Relaxed structures from a DFT study of Th at the Σ5 (310)[001] symmetric tilt grain boundary in fcc Ir

They can include metastable forms and reference structures, such as a clean host or a free molecule. Learned potentials proposed many of the starting structures, and made any amorphous part.

A periodic cell (Ir175Th), relaxed in r2SCAN with the first 24 atoms held:
176
Lattice="7.69 6.0794 0 -7.69 6.0794 0 0 0 27.5599" pbc="T T T"
Ir -0.961 2.527 0.591
Ir 2.884 2.526 0.591
Ir -0.961 8.606 0.591
Ir 2.884 8.606 0.591
Ir -6.729 6.672 1.089
Ir -2.884 6.672 1.089
Ir 0.961 6.672 1.089
Ir 4.806 6.672 1.089
Ir -4.806 4.866 1.811
Ir -0.961 4.866 1.811
Ir 2.884 4.866 1.811
Ir -0.961 10.945 1.811
Ir -0.961 1.826 25.749
Ir -4.806 7.905 25.749
Ir -0.961 7.905 25.749
Ir 2.884 7.905 25.749
Ir -2.884 3.633 26.471
Ir 0.961 3.632 26.471
Ir -2.884 9.712 26.471
Ir 0.961 9.712 26.471
Ir -4.806 5.566 26.968
Ir -0.961 5.566 26.968
Ir 2.884 5.566 26.968
Ir 6.729 5.566 26.968
Ir -2.882 3.004 2.308
Ir 0.96 3.004 2.308
Ir -2.883 9.085 2.307
Ir 0.961 9.085 2.307
Ir -0.962 1.203 2.913
Ir -4.805 7.287 2.905
Ir -0.961 7.285 2.906
Ir 2.883 7.287 2.905
Ir -6.727 5.426 3.53
Ir -2.885 5.426 3.534
Ir 0.959 5.426 3.534
Ir 4.802 5.427 3.531
Ir -0.964 3.608 4.175
Ir 2.881 3.607 4.17
Ir -0.963 9.688 4.173
Ir 2.882 9.687 4.171
Ir 0.961 1.792 4.741
Ir -2.882 7.87 4.743
Ir 0.958 7.87 4.743
Ir 4.804 7.871 4.741
Ir -4.806 6.032 5.341
Ir -0.963 6.032 5.345
Ir 2.88 6.031 5.341
Ir 6.728 6.032 5.349
Ir -2.888 4.209 5.961
Ir 0.961 4.209 5.961
Ir 4.805 4.207 5.958
Ir 0.958 10.288 5.958
Ir -0.963 2.361 6.58
Ir 2.888 2.366 6.575
Ir -0.964 8.436 6.586
Ir 2.877 8.445 6.574
Ir -6.722 6.645 7.154
Ir -2.885 6.64 7.16
Ir 0.96 6.641 7.159
Ir 4.795 6.644 7.155
Ir -0.963 10.883 7.749
Ir -4.811 4.787 7.779
Ir -0.963 4.791 7.783
Ir 2.885 4.788 7.78
Ir -2.888 2.968 8.385
Ir 0.959 2.968 8.385
Ir -2.877 9.048 8.403
Ir 0.948 9.048 8.403
Ir -0.964 1.132 9.002
Ir -4.825 7.215 8.975
Ir -0.965 7.227 9.027
Ir 2.896 7.215 8.974
Ir -6.746 5.389 9.551
Ir -2.885 5.399 9.568
Ir 0.958 5.399 9.568
Ir 4.819 5.389 9.552
Ir -0.965 3.525 10.195
Ir 2.882 3.568 10.2
Ir 2.881 9.647 10.2
Ir -0.963 9.669 10.234
Ir -2.886 7.794 10.849
Ir 0.955 7.794 10.849
Ir 4.8 7.78 10.85
Ir 0.961 1.7 10.85
Ir -0.965 5.943 11.378
Ir -4.811 6.024 11.379
Ir 2.879 6.024 11.378
Ir 6.723 5.98 11.454
Ir -2.884 4.112 11.906
Ir 0.951 4.113 11.905
Ir 4.739 4.189 11.919
Ir 1.02 10.269 11.92
Ir -0.965 2.348 12.688
Ir 2.907 2.347 12.696
Ir 2.853 8.426 12.697
Ir -3.013 6.344 13.19
Ir 1.084 6.343 13.19
Ir -6.717 6.501 13.196
Ir 4.788 6.499 13.196
Th -0.965 8.346 13.163
Ir -2.878 3.628 14.362
Ir 0.955 3.627 14.362
Ir 4.667 3.776 14.404
Ir 1.099 9.855 14.404
Ir -0.965 5.546 14.896
Ir 6.726 5.574 14.911
Ir -4.781 5.607 14.975
Ir 2.853 5.607 14.974
Ir 0.963 1.286 15.596
Ir -2.89 7.394 15.559
Ir 0.962 7.394 15.558
Ir 4.799 7.366 15.595
Ir -0.964 3.116 16.112
Ir 2.854 3.142 16.141
Ir 2.909 9.221 16.142
Ir -0.963 9.255 16.11
Ir -2.869 4.944 16.717
Ir 0.939 4.944 16.716
Ir 4.806 4.951 16.764
Ir 0.957 11.031 16.763
Ir -0.963 6.8 17.306
Ir 6.726 6.783 17.346
Ir -4.817 6.794 17.359
Ir 2.89 6.792 17.358
Ir -2.879 2.519 17.983
Ir 0.955 2.519 17.985
Ir -2.876 8.602 17.964
Ir 0.951 8.602 17.964
Ir -0.963 4.32 18.549
Ir -4.804 4.323 18.559
Ir 2.877 4.324 18.559
Ir -0.964 10.415 18.588
Ir -2.881 6.154 19.145
Ir 0.955 6.154 19.146
Ir -6.728 6.159 19.178
Ir 4.801 6.159 19.178
Ir -0.962 1.883 19.781
Ir -4.8 7.965 19.779
Ir -0.962 7.957 19.764
Ir 2.877 7.965 19.779
Ir -2.887 3.715 20.4
Ir 0.961 3.715 20.4
Ir -2.886 9.796 20.4
Ir 0.96 9.796 20.4
Ir -4.803 5.51 20.97
Ir -0.962 5.506 20.963
Ir 2.879 5.51 20.97
Ir 6.728 5.515 20.976
Ir 0.963 1.269 21.602
Ir -2.883 7.343 21.591
Ir 0.958 7.343 21.591
Ir 4.802 7.348 21.602
Ir -0.96 3.075 22.214
Ir 2.884 3.075 22.217
Ir -0.961 9.152 22.209
Ir 2.884 9.155 22.217
Ir -2.883 4.899 22.815
Ir 0.961 4.898 22.815
Ir 4.803 4.898 22.818
Ir 0.964 10.978 22.817
Ir -4.806 6.706 23.381
Ir -0.963 6.705 23.377
Ir 2.88 6.706 23.381
Ir 6.727 6.704 23.379
Ir -2.883 2.434 24.031
Ir 0.96 2.434 24.031
Ir -2.883 8.513 24.029
Ir 0.96 8.512 24.028
Ir -4.804 4.278 24.652
Ir -0.96 4.279 24.652
Ir 2.883 4.278 24.653
Ir -0.96 10.357 24.651
Ir -6.728 6.07 25.251
Ir -2.883 6.071 25.252
Ir 0.962 6.072 25.252
Ir 4.808 6.07 25.25

A periodic cell (Ir175Th), relaxed in r2SCAN with the first 24 atoms held:
176
Lattice="7.69 6.0794 0 -7.69 6.0794 0 0 0 27.5599" pbc="T T T"
Ir -0.961 2.527 0.591
Ir 2.884 2.526 0.591
Ir -0.961 8.606 0.591
Ir 2.884 8.606 0.591
Ir -6.729 6.672 1.089
Ir -2.884 6.672 1.089
Ir 0.961 6.672 1.089
Ir 4.806 6.672 1.089
Ir -4.806 4.866 1.811
Ir -0.961 4.866 1.811
Ir 2.884 4.866 1.811
Ir -0.961 10.945 1.811
Ir -0.961 1.826 25.749
Ir -4.806 7.905 25.749
Ir -0.961 7.905 25.749
Ir 2.884 7.905 25.749
Ir -2.884 3.633 26.471
Ir 0.961 3.632 26.471
Ir -2.884 9.712 26.471
Ir 0.961 9.712 26.471
Ir -4.806 5.566 26.968
Ir -0.961 5.566 26.968
Ir 2.884 5.566 26.968
Ir 6.729 5.566 26.968
Ir -2.882 3.018 2.307
Ir 0.961 3.019 2.307
Ir -2.883 9.098 2.311
Ir 0.961 9.097 2.31
Ir -0.961 1.221 2.912
Ir -4.806 7.302 2.906
Ir -0.961 7.299 2.91
Ir 2.883 7.302 2.907
Ir -6.73 5.45 3.532
Ir -2.886 5.449 3.533
Ir 4.805 5.45 3.531
Ir 0.96 5.45 3.534
Ir -0.964 3.637 4.174
Ir 2.883 3.638 4.175
Ir -0.963 9.711 4.181
Ir 2.881 9.718 4.175
Ir -2.884 7.905 4.748
Ir 0.961 7.905 4.749
Ir 0.968 1.826 4.751
Ir 4.797 7.905 4.752
Ir 6.728 6.088 5.314
Ir -4.807 6.067 5.353
Ir -0.962 6.073 5.351
Ir 2.884 6.067 5.353
Ir -2.884 4.255 5.962
Ir 0.959 4.256 5.963
Ir 4.807 4.257 5.97
Ir 0.957 10.336 5.972
Ir -0.963 2.411 6.587
Ir 2.863 2.413 6.569
Ir -0.963 8.503 6.611
Ir 2.903 8.491 6.568
Ir -6.729 6.696 7.165
Ir -2.885 6.699 7.165
Ir 0.957 6.699 7.165
Ir 4.803 6.695 7.166
Ir -0.963 4.82 7.778
Ir -4.802 4.862 7.794
Ir 2.877 4.863 7.794
Ir -0.962 10.958 7.759
Ir -2.884 3.038 8.404
Ir 0.955 3.037 8.404
Ir -2.915 9.11 8.385
Ir 0.988 9.11 8.385
Ir -0.964 1.203 9.017
Ir -0.964 7.244 8.986
Ir -4.781 7.316 9.007
Ir 2.855 7.316 9.008
Ir -6.707 5.516 9.576
Ir -2.885 5.471 9.587
Ir 0.959 5.471 9.587
Ir 4.782 5.515 9.576
Ir -0.964 3.662 10.228
Ir 2.89 3.667 10.226
Ir 2.873 9.748 10.226
Th -0.964 9.727 10.504
Ir 0.965 1.829 10.858
Ir -2.949 7.837 10.909
Ir 1.02 7.838 10.91
Ir 4.795 7.91 10.858
Ir -4.824 6.097 11.469
Ir -0.964 6.101 11.482
Ir 2.894 6.097 11.468
Ir 6.725 6.264 11.488
Ir -2.888 4.243 11.957
Ir 0.955 4.243 11.956
Ir 4.582 4.31 12.111
Ir 1.179 10.388 12.11
Ir 2.853 2.422 12.719
Ir 2.907 8.5 12.722
Ir -0.963 2.554 12.761
Ir -0.963 8.319 13.018
Ir -2.929 6.517 13.221
Ir 1.001 6.516 13.221
Ir -6.73 6.638 13.218
Ir 4.802 6.638 13.217
Ir -2.886 3.557 14.387
Ir 0.962 3.557 14.386
Ir -2.903 9.62 14.437
Ir 0.979 9.622 14.437
Ir -4.813 5.476 14.913
Ir -0.963 5.466 14.907
Ir 2.887 5.474 14.914
Ir 6.726 5.474 14.88
Ir 0.952 1.209 15.621
Ir -2.897 7.273 15.617
Ir 0.968 7.274 15.616
Ir 4.81 7.289 15.62
Ir 2.87 3.048 16.13
Ir -0.964 3.052 16.116
Ir -0.964 9.126 16.108
Ir 2.892 9.128 16.131
Ir -2.888 4.844 16.722
Ir 0.96 4.844 16.722
Ir 4.81 4.853 16.725
Ir 0.952 10.932 16.726
Ir -4.811 6.699 17.347
Ir -0.963 6.698 17.341
Ir 2.884 6.699 17.347
Ir 6.726 6.7 17.343
Ir -2.881 2.432 17.992
Ir 0.958 2.432 17.993
Ir -2.884 8.512 17.988
Ir 0.96 8.512 17.988
Ir -4.808 4.245 18.558
Ir -0.963 4.246 18.555
Ir 2.882 4.245 18.557
Ir -0.963 10.322 18.557
Ir -6.732 6.077 19.162
Ir -2.886 6.077 19.158
Ir 0.959 6.077 19.158
Ir 4.803 6.076 19.162
Ir -0.962 1.811 19.778
Ir -4.807 7.893 19.777
Ir -0.962 7.891 19.774
Ir 2.884 7.892 19.777
Ir -2.886 3.656 20.401
Ir 0.96 3.656 20.402
Ir -2.884 9.734 20.401
Ir 0.959 9.735 20.402
Ir -4.806 5.451 20.971
Ir -0.962 5.451 20.969
Ir 2.883 5.45 20.971
Ir 6.728 5.451 20.973
Ir 0.961 1.215 21.596
Ir -2.885 7.293 21.596
Ir 0.959 7.293 21.595
Ir 4.804 7.294 21.597
Ir -0.961 3.029 22.213
Ir 2.885 3.03 22.214
Ir -0.961 9.109 22.213
Ir 2.883 9.11 22.214
Ir -2.884 4.862 22.815
Ir 0.961 4.861 22.815
Ir 4.805 4.861 22.816
Ir 0.962 10.941 22.816
Ir -4.808 6.674 23.382
Ir -0.963 6.673 23.381
Ir 2.882 6.674 23.382
Ir 6.727 6.674 23.382
Ir -2.884 2.407 24.027
Ir 0.961 2.408 24.027
Ir -2.884 8.487 24.026
Ir 0.961 8.487 24.026
Ir -4.806 4.261 24.652
Ir -0.961 4.26 24.651
Ir 2.885 4.261 24.652
Ir -0.96 10.34 24.652
Ir -6.728 6.056 25.251
Ir -2.882 6.056 25.251
Ir 0.962 6.056 25.251
Ir 4.807 6.057 25.251

A slab (Ir175Th), relaxed in r2SCAN with the first 24 atoms held:
176
Lattice="7.69 6.0794 0 -7.69 6.0794 0 0 0 39.18" pbc="T T F"
Ir -0.961 1.838 17.777
Ir -4.806 7.916 17.777
Ir -0.96 7.917 17.777
Ir 2.884 7.917 17.777
Ir -2.883 3.642 18.5
Ir 0.962 3.641 18.5
Ir -2.883 9.721 18.5
Ir 0.962 9.721 18.5
Ir -4.806 5.579 18.999
Ir -0.961 5.579 18.999
Ir 2.884 5.579 18.999
Ir 6.73 5.579 18.999
Ir -0.961 2.539 20.18
Ir 2.884 2.539 20.18
Ir -0.96 8.618 20.18
Ir 2.884 8.618 20.18
Ir -6.728 6.681 20.678
Ir -2.883 6.681 20.678
Ir 0.962 6.681 20.678
Ir 4.807 6.681 20.678
Ir -4.806 4.878 21.401
Ir -0.961 4.878 21.401
Ir 2.884 4.877 21.401
Ir -0.96 10.957 21.401
Ir -2.888 3.671 6.49
Ir 0.957 3.671 6.49
Ir -2.888 9.75 6.49
Ir 0.957 9.75 6.49
Ir -4.81 5.444 7.03
Ir -0.965 5.444 7.03
Ir 2.88 5.444 7.03
Ir 6.725 5.444 7.03
Ir 0.959 1.212 7.559
Ir -2.886 7.292 7.559
Ir 0.959 7.292 7.559
Ir 4.804 7.292 7.559
Ir -0.964 3.025 8.089
Ir 2.88 3.025 8.089
Ir -0.964 9.104 8.089
Ir 2.88 9.104 8.089
Ir -2.885 4.898 8.76
Ir 0.96 4.898 8.76
Ir 4.805 4.898 8.76
Ir 0.96 10.978 8.76
Ir -4.807 6.735 9.355
Ir -0.962 6.735 9.355
Ir 2.883 6.735 9.355
Ir 6.728 6.735 9.355
Ir -2.885 2.438 9.961
Ir 0.96 2.438 9.961
Ir -2.885 8.518 9.961
Ir 0.96 8.518 9.961
Ir -4.807 4.261 10.563
Ir -0.962 4.261 10.563
Ir 2.883 4.261 10.563
Ir -0.962 10.341 10.563
Ir -6.73 6.091 11.167
Ir -2.885 6.091 11.167
Ir 0.96 6.091 11.167
Ir 4.805 6.091 11.167
Ir -0.963 1.832 11.796
Ir -4.808 7.912 11.796
Ir -0.963 7.912 11.796
Ir 2.882 7.912 11.796
Ir -2.885 3.654 12.393
Ir 0.96 3.654 12.393
Ir -2.885 9.734 12.394
Ir 0.96 9.734 12.393
Ir -4.806 5.465 12.983
Ir -0.961 5.465 12.983
Ir 2.884 5.465 12.984
Ir 6.729 5.465 12.984
Ir 0.96 1.229 13.616
Ir -2.885 7.309 13.616
Ir 0.96 7.308 13.616
Ir 4.805 7.308 13.616
Ir -0.962 3.044 14.23
Ir 2.883 3.044 14.23
Ir -0.962 9.123 14.23
Ir 2.883 9.123 14.23
Ir -2.885 4.871 14.827
Ir 0.96 4.871 14.827
Ir 4.805 4.872 14.827
Ir 0.96 10.951 14.826
Ir -4.806 6.685 15.398
Ir -0.961 6.685 15.398
Ir 2.884 6.685 15.398
Ir 6.729 6.685 15.398
Ir -2.884 2.422 16.051
Ir 0.961 2.422 16.051
Ir -2.884 8.501 16.051
Ir 0.961 8.501 16.051
Ir -4.805 4.273 16.672
Ir -0.96 4.273 16.672
Ir 2.885 4.273 16.672
Ir -0.96 10.352 16.672
Ir -6.728 6.066 17.274
Ir -2.884 6.066 17.275
Ir 0.961 6.066 17.274
Ir 4.807 6.066 17.275
Ir -2.883 3.024 21.905
Ir 0.96 3.027 21.902
Ir -2.884 9.105 21.907
Ir 0.962 9.106 21.902
Ir -0.963 1.23 22.507
Ir -4.806 7.313 22.505
Ir -0.961 7.313 22.504
Ir 2.886 7.31 22.508
Ir -6.728 5.462 23.125
Ir -2.884 5.462 23.127
Ir 0.961 5.462 23.125
Ir 4.806 5.456 23.137
Ir -0.962 3.645 23.779
Ir 2.881 3.644 23.78
Ir -0.959 9.724 23.78
Ir 2.884 9.724 23.779
Ir 0.959 1.832 24.349
Ir -2.884 7.913 24.35
Ir 0.961 7.912 24.35
Ir 4.805 7.911 24.353
Ir -4.806 6.084 24.947
Ir -0.963 6.084 24.947
Ir 2.882 6.081 24.95
Ir 6.729 6.082 24.949
Ir -2.884 4.268 25.562
Ir 0.959 4.267 25.561
Ir 4.806 4.266 25.581
Ir 0.962 10.346 25.561
Ir -0.959 2.426 26.194
Ir 2.884 2.424 26.193
Ir -0.963 8.505 26.193
Ir 2.881 8.506 26.194
Ir -6.725 6.697 26.777
Ir -2.885 6.696 26.784
Ir 0.955 6.697 26.778
Ir 4.805 6.699 26.786
Ir -4.808 4.874 27.384
Ir -0.962 4.875 27.385
Ir 2.876 4.873 27.387
Ir -0.956 10.954 27.386
Ir 0.97 3.045 28.011
Ir -2.885 3.054 28.01
Ir -2.884 9.143 27.994
Ir 0.95 9.125 28.011
Ir -0.96 1.221 28.608
Ir -4.796 7.302 28.623
Ir -0.973 7.303 28.626
Ir 2.881 7.3 28.607
Ir -6.743 5.478 29.19
Ir -2.885 5.488 29.234
Ir 0.975 5.478 29.19
Ir 4.804 5.465 29.224
Ir -0.956 3.699 29.818
Ir 2.885 3.682 29.832
Ir -0.963 9.762 29.83
Ir 2.877 9.779 29.819
Ir 0.954 1.856 30.406
Ir 0.966 7.936 30.406
Ir 4.804 7.898 30.403
Ir -2.886 7.912 30.48
Ir -4.767 6.064 31.115
Ir -1.007 6.063 31.119
Ir 2.877 6.056 31.085
Ir 6.73 6.055 31.085
Ir -2.886 4.214 31.574
Ir 0.923 4.282 31.618
Ir 0.995 10.362 31.619
Ir 4.802 4.216 31.658
Ir -0.962 2.391 32.137
Ir 2.877 8.471 32.138
Ir 2.842 2.428 32.18
Ir -0.925 8.509 32.18
Ir -6.714 6.717 32.687
Ir 0.94 6.715 32.686
Ir 4.803 6.69 32.683
Th -2.884 6.724 33.234

A slab (Ir175Th), relaxed in r2SCAN with the first 24 atoms held:
176
Lattice="7.69 6.0794 0 -7.69 6.0794 0 0 0 39.18" pbc="T T F"
Ir -0.961 1.838 17.777
Ir -4.806 7.916 17.777
Ir -0.96 7.917 17.777
Ir 2.884 7.917 17.777
Ir -2.883 3.642 18.5
Ir 0.962 3.641 18.5
Ir -2.883 9.721 18.5
Ir 0.962 9.721 18.5
Ir -4.806 5.579 18.999
Ir -0.961 5.579 18.999
Ir 2.884 5.579 18.999
Ir 6.73 5.579 18.999
Ir -0.961 2.539 20.18
Ir 2.884 2.539 20.18
Ir -0.96 8.618 20.18
Ir 2.884 8.618 20.18
Ir -6.728 6.681 20.678
Ir -2.883 6.681 20.678
Ir 0.962 6.681 20.678
Ir 4.807 6.681 20.678
Ir -4.806 4.878 21.401
Ir -0.961 4.878 21.401
Ir 2.884 4.877 21.401
Ir -0.96 10.957 21.401
Ir -2.887 3.67 6.491
Ir 0.958 3.67 6.491
Ir -2.887 9.749 6.491
Ir 0.958 9.749 6.491
Ir -4.809 5.443 7.031
Ir -0.964 5.443 7.031
Ir 2.881 5.443 7.031
Ir 6.726 5.443 7.031
Ir 0.96 1.211 7.56
Ir -2.885 7.291 7.56
Ir 0.96 7.291 7.56
Ir 4.805 7.291 7.56
Ir -0.964 3.024 8.09
Ir 2.881 3.024 8.089
Ir -0.964 9.103 8.09
Ir 2.881 9.103 8.089
Ir -2.884 4.897 8.761
Ir 0.961 4.897 8.761
Ir 4.806 4.897 8.761
Ir 0.961 10.977 8.761
Ir -4.806 6.734 9.356
Ir -0.961 6.734 9.356
Ir 2.884 6.734 9.356
Ir 6.729 6.734 9.356
Ir -2.884 2.438 9.962
Ir 0.961 2.438 9.962
Ir -2.884 8.517 9.962
Ir 0.961 8.517 9.962
Ir -4.806 4.26 10.564
Ir -0.961 4.26 10.564
Ir 2.884 4.26 10.564
Ir -0.962 10.34 10.564
Ir -6.729 6.09 11.168
Ir -2.884 6.09 11.168
Ir 0.961 6.09 11.168
Ir 4.806 6.09 11.168
Ir -0.962 1.832 11.797
Ir -4.807 7.911 11.797
Ir -0.962 7.911 11.797
Ir 2.883 7.911 11.797
Ir -2.884 3.654 12.394
Ir 0.961 3.654 12.394
Ir -2.884 9.733 12.394
Ir 0.96 9.733 12.394
Ir -4.806 5.465 12.984
Ir -0.961 5.465 12.984
Ir 2.884 5.465 12.984
Ir 6.729 5.465 12.984
Ir 0.961 1.228 13.616
Ir -2.884 7.308 13.616
Ir 0.961 7.308 13.616
Ir 4.806 7.308 13.616
Ir -0.961 3.043 14.231
Ir 2.884 3.043 14.231
Ir -0.962 9.123 14.231
Ir 2.884 9.123 14.231
Ir -2.885 4.871 14.827
Ir 0.961 4.871 14.827
Ir 4.806 4.871 14.827
Ir 0.96 10.951 14.827
Ir -4.806 6.685 15.398
Ir -0.961 6.685 15.398
Ir 2.884 6.685 15.398
Ir 6.729 6.685 15.398
Ir -2.884 2.422 16.051
Ir 0.961 2.422 16.051
Ir -2.884 8.501 16.052
Ir 0.961 8.501 16.051
Ir -4.805 4.273 16.672
Ir -0.96 4.273 16.673
Ir 2.885 4.273 16.672
Ir -0.96 10.352 16.673
Ir -6.728 6.066 17.275
Ir -2.884 6.066 17.275
Ir 0.962 6.066 17.275
Ir 4.806 6.066 17.276
Ir -2.883 3.027 21.905
Ir 0.961 3.027 21.905
Ir -2.884 9.109 21.903
Ir 0.961 9.109 21.904
Ir -0.96 1.232 22.514
Ir -4.805 7.316 22.506
Ir -0.961 7.316 22.506
Ir 2.884 7.315 22.505
Ir -6.726 5.464 23.126
Ir -2.884 5.467 23.125
Ir 0.96 5.467 23.125
Ir 4.802 5.463 23.126
Ir 2.882 3.649 23.778
Ir -0.962 3.65 23.779
Ir -0.962 9.733 23.781
Ir 2.885 9.729 23.779
Ir 0.958 1.835 24.353
Ir -2.882 7.918 24.353
Ir 0.958 7.918 24.353
Ir 4.806 7.915 24.352
Ir -4.805 6.088 24.946
Ir -0.962 6.089 24.948
Ir 2.88 6.088 24.946
Ir 6.728 6.086 24.963
Ir -2.885 4.275 25.56
Ir 0.961 4.275 25.56
Ir 4.804 4.273 25.564
Ir 0.961 10.352 25.563
Ir -0.961 2.433 26.192
Ir 2.89 2.436 26.188
Ir -0.962 8.51 26.205
Ir 2.877 8.515 26.188
Ir -6.72 6.706 26.788
Ir -2.883 6.703 26.788
Ir 0.959 6.704 26.788
Ir 4.795 6.706 26.788
Ir -4.809 4.872 27.381
Ir -0.963 4.881 27.382
Ir 2.883 4.872 27.381
Ir -0.963 10.965 27.38
Ir -2.885 3.062 28.001
Ir 0.959 3.061 28.001
Ir -2.874 9.137 28.027
Ir 0.948 9.136 28.027
Ir -0.963 1.227 28.619
Ir -4.811 7.311 28.589
Ir -0.963 7.31 28.645
Ir 2.888 7.312 28.59
Ir -6.724 5.487 29.209
Ir -2.88 5.491 29.225
Ir 0.956 5.491 29.225
Ir 4.799 5.486 29.209
Ir -0.962 3.683 29.811
Ir 2.879 3.702 29.818
Ir 2.885 9.781 29.819
Ir -0.962 9.754 29.859
Ir 0.964 1.86 30.404
Ir 4.801 7.941 30.403
Ir -2.872 7.942 30.457
Ir 0.942 7.942 30.459
Ir -4.798 6.102 31.034
Ir 2.871 6.102 31.034
Ir 6.725 6.044 31.11
Ir -0.964 6.061 31.073
Ir -2.878 4.233 31.607
Ir 0.949 4.233 31.605
Ir 4.759 4.296 31.629
Ir 1.004 10.376 31.631
Ir -0.965 2.398 32.137
Ir 2.897 2.41 32.157
Ir 2.864 8.49 32.158
Ir -6.704 6.737 32.689
Ir -2.91 6.674 32.723
Ir 0.984 6.672 32.724
Ir 4.774 6.737 32.689
Th -0.961 8.714 32.892

A slab (Ir175Th), relaxed in r2SCAN with the first 24 atoms held:
176
Lattice="7.69 6.0794 0 -7.69 6.0794 0 0 0 39.18" pbc="T T F"
Ir -0.961 1.838 17.777
Ir -4.806 7.916 17.777
Ir -0.96 7.917 17.777
Ir 2.884 7.917 17.777
Ir -2.883 3.642 18.5
Ir 0.962 3.641 18.5
Ir -2.883 9.721 18.5
Ir 0.962 9.721 18.5
Ir -4.806 5.579 18.999
Ir -0.961 5.579 18.999
Ir 2.884 5.579 18.999
Ir 6.73 5.579 18.999
Ir -0.961 2.539 20.18
Ir 2.884 2.539 20.18
Ir -0.96 8.618 20.18
Ir 2.884 8.618 20.18
Ir -6.728 6.681 20.678
Ir -2.883 6.681 20.678
Ir 0.962 6.681 20.678
Ir 4.807 6.681 20.678
Ir -4.806 4.878 21.401
Ir -0.961 4.878 21.401
Ir 2.884 4.877 21.401
Ir -0.96 10.957 21.401
Ir -2.888 3.671 6.491
Ir 0.957 3.671 6.491
Ir -2.888 9.751 6.491
Ir 0.957 9.751 6.491
Ir -4.81 5.445 7.03
Ir -0.965 5.445 7.03
Ir 2.88 5.445 7.03
Ir 6.725 5.445 7.03
Ir 0.959 1.213 7.559
Ir -2.886 7.293 7.56
Ir 0.959 7.293 7.559
Ir 4.804 7.293 7.56
Ir -0.965 3.026 8.089
Ir 2.88 3.026 8.089
Ir -0.965 9.105 8.089
Ir 2.88 9.105 8.089
Ir -2.885 4.899 8.76
Ir 0.96 4.899 8.76
Ir 4.805 4.899 8.76
Ir 0.96 10.978 8.76
Ir -4.807 6.736 9.356
Ir -0.962 6.736 9.356
Ir 2.883 6.736 9.356
Ir 6.728 6.736 9.356
Ir -2.885 2.439 9.961
Ir 0.96 2.439 9.961
Ir -2.885 8.519 9.961
Ir 0.96 8.519 9.961
Ir -4.807 4.262 10.563
Ir -0.962 4.262 10.563
Ir 2.883 4.262 10.563
Ir -0.962 10.341 10.563
Ir -6.73 6.092 11.167
Ir -2.885 6.092 11.167
Ir 0.96 6.092 11.167
Ir 4.805 6.092 11.167
Ir -0.963 1.833 11.796
Ir -4.808 7.912 11.796
Ir -0.963 7.912 11.796
Ir 2.882 7.912 11.796
Ir -2.885 3.655 12.394
Ir 0.96 3.655 12.394
Ir -2.885 9.734 12.394
Ir 0.96 9.734 12.394
Ir -4.806 5.466 12.984
Ir -0.961 5.466 12.984
Ir 2.884 5.466 12.984
Ir 6.729 5.466 12.984
Ir 0.96 1.23 13.616
Ir -2.885 7.309 13.616
Ir 0.96 7.309 13.616
Ir 4.805 7.309 13.616
Ir -0.962 3.044 14.23
Ir 2.883 3.044 14.23
Ir -0.962 9.123 14.23
Ir 2.883 9.123 14.23
Ir -2.885 4.872 14.827
Ir 0.96 4.872 14.827
Ir 4.805 4.872 14.827
Ir 0.96 10.951 14.827
Ir -4.806 6.685 15.398
Ir -0.961 6.685 15.398
Ir 2.884 6.685 15.398
Ir 6.729 6.685 15.398
Ir -2.884 2.422 16.051
Ir 0.961 2.422 16.051
Ir -2.884 8.501 16.051
Ir 0.961 8.502 16.051
Ir -4.806 4.273 16.672
Ir -0.96 4.273 16.672
Ir 2.884 4.273 16.672
Ir -0.961 10.352 16.672
Ir -6.729 6.066 17.274
Ir -2.884 6.066 17.275
Ir 0.961 6.066 17.275
Ir 4.806 6.066 17.275
Ir -2.884 3.026 21.911
Ir 0.961 3.029 21.906
Ir -2.883 9.107 21.902
Ir 0.962 9.108 21.905
Ir -0.959 1.234 22.505
Ir -4.805 7.315 22.505
Ir -0.961 7.315 22.506
Ir 2.882 7.313 22.505
Ir -6.728 5.465 23.125
Ir -2.884 5.467 23.124
Ir 0.96 5.464 23.125
Ir 4.806 5.465 23.127
Ir -0.963 3.649 23.781
Ir 2.883 3.649 23.781
Ir -0.961 9.729 23.781
Ir 2.885 9.728 23.781
Ir 0.961 1.835 24.351
Ir -2.884 7.916 24.351
Ir 0.96 7.914 24.351
Ir 4.806 7.913 24.368
Ir -4.806 6.09 24.945
Ir -0.961 6.09 24.946
Ir 2.884 6.086 24.947
Ir 6.727 6.086 24.947
Ir -2.884 4.277 25.562
Ir 0.962 4.275 25.56
Ir 4.806 4.27 25.565
Ir 0.959 10.355 25.56
Ir -0.951 2.439 26.197
Ir 2.886 2.43 26.197
Ir -0.963 8.509 26.198
Ir 2.873 8.518 26.197
Ir -6.738 6.697 26.785
Ir -2.885 6.699 26.787
Ir 0.968 6.697 26.785
Ir 4.806 6.704 26.779
Ir -4.82 4.887 27.378
Ir -0.95 4.886 27.377
Ir 2.89 4.871 27.39
Ir -0.97 10.95 27.391
Ir -2.884 3.071 28.009
Ir 0.96 3.057 28
Ir -2.885 9.137 28.034
Ir 0.962 9.136 28
Ir -0.971 1.231 28.602
Ir -4.805 7.303 28.617
Ir -0.964 7.303 28.617
Ir 2.891 7.309 28.605
Ir -6.763 5.486 29.224
Ir -2.885 5.483 29.213
Ir 0.993 5.486 29.224
Ir 4.805 5.47 29.24
Ir -0.946 3.706 29.812
Ir 2.907 3.689 29.843
Ir -0.987 9.769 29.844
Ir 2.867 9.786 29.81
Ir 0.964 1.858 30.394
Ir -2.885 7.94 30.421
Ir 0.955 7.938 30.392
Ir 4.804 7.946 30.396
Ir -4.828 6.03 31.086
Ir -0.943 6.031 31.083
Ir 2.932 6.115 31.068
Ir 6.677 6.115 31.066
Ir 1.016 4.246 31.631
Ir -2.886 4.267 31.601
Ir 0.904 10.324 31.632
Ir -0.907 2.453 32.134
Ir 2.823 8.534 32.134
Ir 2.845 2.348 32.16
Ir -0.928 8.427 32.161
Th 4.804 4.312 32.567
Ir -6.773 6.658 32.678
Ir -2.886 6.73 32.685
Ir 0.999 6.659 32.678
Ir 4.802 7.062 32.839
